Relaxed structures from a DFT study of tBuNH2 adsorbed on bare Mo(110)

They can include metastable forms and reference structures, such as a clean host or a free molecule. Learned potentials proposed many of the starting structures, and made any amorphous part.

A slab (C4H11Mo64N), relaxed in r2SCAN+rVV10 with the first 32 atoms held:
80
Lattice="10.8912 0 0 -3.6304 10.2683 0 0 0 28" pbc="T T F"
Mo 0.908 1.284 5
Mo 3.63 1.284 5
Mo 6.353 1.284 5
Mo 9.076 1.284 5
Mo 0 3.851 5
Mo 2.723 3.851 5
Mo 5.446 3.851 5
Mo 8.168 3.851 5
Mo -0.908 6.418 5
Mo 1.815 6.418 5
Mo 4.538 6.418 5
Mo 7.261 6.418 5
Mo -1.815 8.985 5
Mo 0.908 8.985 5
Mo 3.63 8.985 5
Mo 6.353 8.985 5
Mo 0 0 7.223
Mo 2.723 0 7.223
Mo 5.446 0 7.223
Mo 8.168 0 7.223
Mo -0.908 2.567 7.223
Mo 1.815 2.567 7.223
Mo 4.538 2.567 7.223
Mo 7.261 2.567 7.223
Mo -1.815 5.134 7.223
Mo 0.908 5.134 7.223
Mo 3.63 5.134 7.223
Mo 6.353 5.134 7.223
Mo -2.723 7.701 7.223
Mo 0 7.701 7.223
Mo 2.723 7.701 7.223
Mo 5.446 7.701 7.223
Mo 3.631 1.283 9.45
Mo 2.723 3.847 9.448
Mo 5.447 3.851 9.45
Mo 1.814 6.418 9.449
Mo 7.261 6.416 9.45
Mo -1.814 8.985 9.45
Mo 3.63 8.986 9.449
Mo 6.357 8.986 9.447
Mo 0.906 1.284 9.451
Mo 6.35 1.283 9.457
Mo 9.075 1.281 9.456
Mo 0.002 3.852 9.456
Mo 8.169 3.85 9.46
Mo -0.908 6.42 9.457
Mo 4.522 6.429 9.456
Mo 0.924 8.973 9.467
Mo 0.003 -0.001 11.594
Mo 2.709 0.01 11.572
Mo 5.452 0.01 11.587
Mo 8.191 0.011 11.574
Mo -0.907 2.567 11.594
Mo 1.817 2.564 11.593
Mo 4.536 2.575 11.583
Mo 7.261 2.576 11.592
Mo 0.905 5.11 11.575
Mo 3.628 5.12 11.563
Mo 6.353 5.134 11.592
Mo 9.068 5.131 11.592
Mo -0.007 7.691 11.586
Mo 5.459 7.707 11.563
Mo 8.16 7.7 11.583
Mo 2.719 7.705 11.716
N 2.817 7.651 14.036
H 0.072 8.081 14.001
H 1.455 10.073 13.987
H 2.845 6.645 14.202
H 3.771 7.978 14.193
H 0.517 6.627 14.932
C 0.533 7.719 14.935
C 1.962 9.777 14.92
H 2.979 10.175 14.908
C 1.942 8.267 15.088
H -0.105 8.075 15.746
H 1.41 10.259 15.729
C 2.51 7.884 16.457
H 2.522 6.798 16.582
H 3.531 8.256 16.572
H 1.902 8.311 17.256

A slab (C4H11Mo64N), relaxed in r2SCAN+rVV10 with the first 32 atoms held:
80
Lattice="10.8912 0 0 -3.6304 10.2683 0 0 0 28" pbc="T T F"
Mo 0.908 1.284 5
Mo 3.63 1.284 5
Mo 6.353 1.284 5
Mo 9.076 1.284 5
Mo 0 3.851 5
Mo 2.723 3.851 5
Mo 5.446 3.851 5
Mo 8.168 3.851 5
Mo -0.908 6.418 5
Mo 1.815 6.418 5
Mo 4.538 6.418 5
Mo 7.261 6.418 5
Mo -1.815 8.985 5
Mo 0.908 8.985 5
Mo 3.63 8.985 5
Mo 6.353 8.985 5
Mo 0 0 7.223
Mo 2.723 0 7.223
Mo 5.446 0 7.223
Mo 8.168 0 7.223
Mo -0.908 2.567 7.223
Mo 1.815 2.567 7.223
Mo 4.538 2.567 7.223
Mo 7.261 2.567 7.223
Mo -1.815 5.134 7.223
Mo 0.908 5.134 7.223
Mo 3.63 5.134 7.223
Mo 6.353 5.134 7.223
Mo -2.723 7.701 7.223
Mo 0 7.701 7.223
Mo 2.723 7.701 7.223
Mo 5.446 7.701 7.223
Mo 6.355 1.283 9.447
Mo 2.721 3.851 9.45
Mo -0.907 6.418 9.448
Mo 4.54 6.417 9.449
Mo 0.906 8.984 9.45
Mo 3.628 8.988 9.449
Mo 0.909 1.284 9.457
Mo 3.633 1.282 9.455
Mo 9.076 1.282 9.454
Mo -0.002 3.85 9.45
Mo 5.431 3.865 9.465
Mo 8.165 3.851 9.45
Mo 1.832 6.408 9.46
Mo 7.264 6.415 9.456
Mo -1.817 8.981 9.458
Mo 6.351 8.983 9.456
Mo 0.003 0.004 11.594
Mo 8.164 0.009 11.587
Mo 4.533 2.541 11.56
Mo 1.803 2.551 11.581
Mo 7.265 2.557 11.581
Mo 9.982 2.566 11.592
Mo -1.807 5.135 11.581
Mo 0.892 5.125 11.566
Mo 6.363 5.134 11.596
Mo -2.71 7.704 11.588
Mo 0.002 7.7 11.592
Mo 2.72 7.71 11.571
Mo 5.454 7.724 11.566
Mo -0.908 10.264 11.596
Mo 1.816 10.266 11.59
Mo 3.625 5.145 11.717
H 6.215 5.729 13.909
N 3.544 4.988 14.033
H 3.519 3.973 14.142
H 2.585 5.287 14.216
H 4.516 7.521 14.197
H 5.992 4.115 14.658
C 5.865 5.189 14.808
C 4.421 5.554 15.112
C 4.233 7.062 15.152
H 3.19 7.329 15.346
H 6.523 5.508 15.619
H 4.853 7.5 15.935
H 4.121 3.847 16.423
C 3.994 4.932 16.443
H 2.945 5.154 16.656
H 4.597 5.328 17.261

A slab (C4H11Mo64N), relaxed in r2SCAN+rVV10 with the first 32 atoms held:
80
Lattice="10.8912 0 0 -3.6304 10.2683 0 0 0 28" pbc="T T F"
Mo 0.908 1.284 5
Mo 3.63 1.284 5
Mo 6.353 1.284 5
Mo 9.076 1.284 5
Mo 0 3.851 5
Mo 2.723 3.851 5
Mo 5.446 3.851 5
Mo 8.168 3.851 5
Mo -0.908 6.418 5
Mo 1.815 6.418 5
Mo 4.538 6.418 5
Mo 7.261 6.418 5
Mo -1.815 8.985 5
Mo 0.908 8.985 5
Mo 3.63 8.985 5
Mo 6.353 8.985 5
Mo 0 0 7.223
Mo 2.723 0 7.223
Mo 5.446 0 7.223
Mo 8.168 0 7.223
Mo -0.908 2.567 7.223
Mo 1.815 2.567 7.223
Mo 4.538 2.567 7.223
Mo 7.261 2.567 7.223
Mo -1.815 5.134 7.223
Mo 0.908 5.134 7.223
Mo 3.63 5.134 7.223
Mo 6.353 5.134 7.223
Mo -2.723 7.701 7.223
Mo 0 7.701 7.223
Mo 2.723 7.701 7.223
Mo 5.446 7.701 7.223
Mo 0 3.851 9.448
Mo 5.447 3.85 9.448
Mo 4.535 6.421 9.45
Mo 3.632 8.984 9.447
Mo 0.905 1.283 9.45
Mo 3.629 1.284 9.45
Mo 6.339 1.299 9.466
Mo 9.072 1.284 9.451
Mo 2.74 3.841 9.46
Mo 8.171 3.848 9.456
Mo -0.91 6.414 9.458
Mo 1.814 6.416 9.45
Mo 7.259 6.416 9.456
Mo -1.814 8.986 9.457
Mo 0.91 8.983 9.455
Mo 6.353 8.983 9.454
Mo 10.889 -0.001 11.593
Mo -0.901 2.568 11.583
Mo 1.797 2.558 11.565
Mo 7.269 2.569 11.595
Mo -1.802 5.137 11.588
Mo 0.908 5.133 11.591
Mo 3.629 5.141 11.574
Mo 6.362 5.157 11.564
Mo -2.721 7.705 11.594
Mo 0 7.697 11.596
Mo 2.724 7.699 11.589
Mo 5.44 7.712 11.587
Mo 1.812 10.242 11.56
Mo -0.92 10.251 11.579
Mo 4.54 10.261 11.584
Mo 4.531 2.575 11.716
H 7.043 3.291 13.935
N 4.44 2.387 14.03
H 4.508 1.374 14.137
H 3.456 2.595 14.204
H 5.219 4.983 14.179
H 6.931 1.699 14.744
C 6.722 2.765 14.851
C 5.249 3.028 15.121
C 4.947 4.518 15.135
H 3.883 4.707 15.303
H 7.339 3.161 15.661
H 5.514 5.012 15.925
H 5.043 1.318 16.447
C 4.838 2.392 16.45
H 3.773 2.541 16.639
H 5.394 2.839 17.275

A slab (C4H11Mo64N), relaxed in rev-vdW-DF2 with the first 32 atoms held:
80
Lattice="10.9054 0 0 -3.6351 10.2817 0 0 0 28.0364" pbc="T T F"
Mo 0.909 1.286 5.007
Mo 3.635 1.286 5.007
Mo 6.361 1.286 5.007
Mo 9.088 1.286 5.007
Mo 0 3.856 5.007
Mo 2.727 3.856 5.007
Mo 5.453 3.856 5.007
Mo 8.179 3.856 5.007
Mo -0.909 6.426 5.007
Mo 1.817 6.426 5.007
Mo 4.544 6.426 5.007
Mo 7.27 6.426 5.007
Mo -1.817 8.997 5.007
Mo 0.909 8.997 5.007
Mo 3.635 8.997 5.007
Mo 6.361 8.997 5.007
Mo 0 0 7.232
Mo 2.727 0 7.232
Mo 5.453 0 7.232
Mo 8.179 0 7.232
Mo -0.909 2.57 7.232
Mo 1.817 2.57 7.232
Mo 4.544 2.57 7.232
Mo 7.27 2.57 7.232
Mo -1.817 5.141 7.232
Mo 0.909 5.141 7.232
Mo 3.635 5.141 7.232
Mo 6.361 5.141 7.232
Mo -2.727 7.711 7.232
Mo 0 7.711 7.232
Mo 2.727 7.711 7.232
Mo 5.453 7.711 7.232
Mo 0.907 1.286 9.463
Mo 3.636 1.285 9.46
Mo 6.359 1.286 9.467
Mo 9.087 1.282 9.466
Mo 0.002 3.857 9.466
Mo 2.726 3.85 9.459
Mo 5.455 3.857 9.46
Mo 8.18 3.855 9.469
Mo -0.91 6.428 9.467
Mo 1.817 6.427 9.46
Mo 4.527 6.438 9.468
Mo 7.27 6.423 9.46
Mo -1.817 8.996 9.46
Mo 0.925 8.985 9.476
Mo 3.634 8.996 9.46
Mo 6.366 8.998 9.459
Mo 0.003 0 11.606
Mo 2.716 0.007 11.587
Mo 5.461 0.009 11.597
Mo 8.199 0.01 11.591
Mo -0.908 2.57 11.607
Mo 1.819 2.567 11.606
Mo 4.542 2.575 11.598
Mo 7.269 2.578 11.604
Mo 0.905 5.118 11.591
Mo 3.633 5.125 11.574
Mo 6.362 5.14 11.604
Mo 9.081 5.139 11.605
Mo -0.006 7.701 11.597
Mo 5.466 7.718 11.574
Mo 8.174 7.711 11.598
Mo 2.714 7.719 11.731
N 2.85 7.612 14.054
H 0.111 8.068 14.066
H 1.552 10.069 14.065
H 2.86 6.593 14.197
H 3.823 7.917 14.201
H 0.536 6.606 15.012
C 0.576 7.705 15.006
C 2.047 9.744 15.003
H 3.079 10.128 15.001
C 2.004 8.226 15.141
H -0.048 8.083 15.829
H 1.498 10.22 15.828
C 2.594 7.801 16.493
H 2.588 6.705 16.596
H 3.632 8.154 16.595
H 2.008 8.224 17.321

A slab (C4H11Mo64N), relaxed in vdW-DF2 with the first 32 atoms held:
80
Lattice="11.1831 0 0 -3.7277 10.5435 0 0 0 28.7504" pbc="T T F"
Mo 0.932 1.318 5.134
Mo 3.727 1.318 5.134
Mo 6.523 1.318 5.134
Mo 9.319 1.318 5.134
Mo 0 3.954 5.134
Mo 2.796 3.954 5.134
Mo 5.592 3.954 5.134
Mo 8.387 3.954 5.134
Mo -0.932 6.59 5.134
Mo 1.864 6.59 5.134
Mo 4.66 6.59 5.134
Mo 7.456 6.59 5.134
Mo -1.864 9.226 5.134
Mo 0.932 9.226 5.134
Mo 3.727 9.226 5.134
Mo 6.523 9.226 5.134
Mo 0 0 7.417
Mo 2.796 0 7.417
Mo 5.592 0 7.417
Mo 8.387 0 7.417
Mo -0.932 2.636 7.417
Mo 1.864 2.636 7.417
Mo 4.66 2.636 7.417
Mo 7.456 2.636 7.417
Mo -1.864 5.272 7.417
Mo 0.932 5.272 7.417
Mo 3.727 5.272 7.417
Mo 6.523 5.272 7.417
Mo -2.796 7.907 7.417
Mo 0 7.907 7.417
Mo 2.796 7.907 7.417
Mo 5.592 7.907 7.417
Mo 0.931 1.319 9.709
Mo 3.727 1.318 9.705
Mo 6.521 1.32 9.71
Mo 9.318 1.314 9.71
Mo 2.796 3.948 9.706
Mo 0.003 3.956 9.71
Mo 5.594 3.954 9.704
Mo 8.388 3.953 9.712
Mo -0.935 6.591 9.71
Mo 1.864 6.593 9.707
Mo 4.639 6.604 9.716
Mo 7.455 6.587 9.704
Mo -1.864 9.226 9.705
Mo 0.951 9.212 9.719
Mo 3.725 9.224 9.707
Mo 6.529 9.227 9.705
Mo 0.004 0.002 11.902
Mo 2.789 0.005 11.889
Mo 5.601 0.007 11.886
Mo 8.405 0.012 11.89
Mo -0.931 2.635 11.904
Mo 1.863 2.631 11.902
Mo 4.659 2.637 11.898
Mo 7.452 2.642 11.9
Mo 0.927 5.25 11.889
Mo 3.725 5.251 11.867
Mo 6.525 5.27 11.901
Mo 9.312 5.272 11.899
Mo -0.004 7.896 11.885
Mo 5.61 7.917 11.867
Mo 8.385 7.908 11.897
Mo 2.771 7.925 12.054
N 3.023 7.755 14.483
H 3.08 6.739 14.591
H 3.985 8.085 14.591
H 0.27 8.077 14.693
H 1.696 10.187 14.694
H 0.793 6.637 15.582
C 0.787 7.73 15.592
C 2.208 9.836 15.595
H 3.224 10.241 15.59
C 2.216 8.298 15.666
H 0.208 8.062 16.457
H 1.679 10.247 16.458
H 2.937 6.738 17.025
C 2.907 7.83 16.971
H 3.932 8.207 17.026
H 2.363 8.198 17.844
